Relaxed crystal structures

CuAu2O4 (I41/a), relaxed in r2SCAN+U:
{"group": "I4_1/a", "origin": 2, "cell": {"a": 11.845, "c": 3.028}, "sites": [["Cu", "4a", 0, 0.25, 0.125], ["Au", "8d", 0, 0, 0.5], ["O", "16f", 0.0532, 0.098, 0.0041]]}

Ag2CuO4 (I41/a), relaxed in r2SCAN+U:
{"group": "I4_1/a", "origin": 2, "cell": {"a": 11.533, "c": 2.992}, "sites": [["Cu", "4a", 0, 0.25, 0.125], ["Ag", "8d", 0, 0, 0.5], ["O", "16f", 0.063, 0.0992, 0.0048]]}

Tl2CuO4 (I41/a), relaxed in r2SCAN+U:
{"group": "I4_1/a", "origin": 2, "cell": {"a": 11.086, "c": 3.302}, "sites": [["Cu", "4a", 0, 0.25, 0.125], ["Tl", "8d", 0, 0, 0.5], ["O", "16f", 0.0867, 0.1069, -0.0424]]}

Cu2PdO4 (I41/a), relaxed in r2SCAN+U:
{"group": "I4_1/a", "origin": 2, "cell": {"a": 11.594, "c": 2.744}, "sites": [["Pd", "4a", 0, 0.25, 0.125], ["Cu", "8d", 0, 0, 0.5], ["O", "16f", 0.0587, 0.0898, 0.0213]]}

CuAu2O4 (I41/a), relaxed in HSE06:
{"group": "I4_1/a", "origin": 2, "cell": {"a": 12.031, "c": 3.014}, "sites": [["Cu", "4a", 0, 0.25, 0.125], ["Au", "8d", 0, 0, 0.5], ["O", "16f", 0.0454, 0.0983, 0.0035]]}
